Relaxed structures: Fm-3m MgS(100) on Cmc21 Cs2Se3(010)

5 cells of MgS(100) on 1 of Cs2Se3(010), with [031] along [100]; the film is strained by −0.3% and −2.9% in the plane and +1.2% along its normal. The learned potential PET-MAD placed the film on the substrate, for up to three pairs of terminations. DFT then relaxed up to 6 Å on each side of the interface, with the rest of the substrate held and the rest of the film rigid, and the same atoms of each slab alone.

The strained slab of Fm-3m MgS(100) alone (35 Mg and 35 S atoms), relaxed in r2SCAN+rVV10:
70
Lattice="7.9551 0 0 0 8.1684 0 0 0 30.24" pbc="T T F"
S 4.269 0.339 7.183
S 7.451 1.972 7.183
S 2.678 3.606 7.183
S 5.86 5.24 7.183
S 1.087 6.874 7.183
Mg 1.882 1.156 7.378
Mg 5.064 2.789 7.378
Mg 0.291 4.423 7.378
Mg 3.473 6.057 7.378
Mg 6.655 7.69 7.378
Mg 4.269 0.339 9.832
Mg 7.451 1.973 9.832
Mg 2.678 3.607 9.832
Mg 5.86 5.24 9.832
Mg 1.087 6.874 9.832
S 1.882 1.156 9.898
S 5.065 2.79 9.898
S 0.291 4.424 9.898
S 3.474 6.057 9.898
S 6.655 7.691 9.898
S 4.269 0.341 12.499
Mg 1.883 1.158 12.499
S 7.451 1.974 12.499
Mg 5.065 2.791 12.499
S 2.678 3.608 12.499
Mg 0.292 4.425 12.499
S 5.86 5.242 12.499
Mg 3.474 6.059 12.499
S 1.087 6.875 12.499
Mg 6.656 7.692 12.499
Mg 4.269 0.341 15.12
S 1.883 1.158 15.12
Mg 7.451 1.974 15.12
S 5.065 2.791 15.12
Mg 2.678 3.608 15.12
S 0.292 4.425 15.12
Mg 5.86 5.242 15.12
S 3.474 6.059 15.12
Mg 1.087 6.875 15.12
S 6.656 7.692 15.12
S 4.269 0.341 17.74
Mg 1.883 1.158 17.74
S 7.451 1.974 17.74
Mg 5.065 2.791 17.74
S 2.678 3.608 17.74
Mg 0.292 4.425 17.74
S 5.86 5.242 17.74
Mg 3.474 6.059 17.74
S 1.087 6.875 17.74
Mg 6.656 7.692 17.74
S 1.882 1.154 20.327
S 5.064 2.788 20.327
S 0.291 4.422 20.327
S 3.473 6.055 20.327
S 6.655 7.689 20.327
Mg 4.269 0.339 20.413
Mg 7.451 1.973 20.413
Mg 2.678 3.606 20.413
Mg 5.86 5.24 20.413
Mg 1.087 6.874 20.413
Mg 1.881 1.155 22.853
Mg 5.063 2.789 22.853
Mg 0.29 4.423 22.853
Mg 3.472 6.056 22.853
Mg 6.654 7.69 22.853
S 4.269 0.336 23.045
S 7.451 1.97 23.045
S 2.678 3.604 23.045
S 5.86 5.237 23.045
S 1.087 6.871 23.045
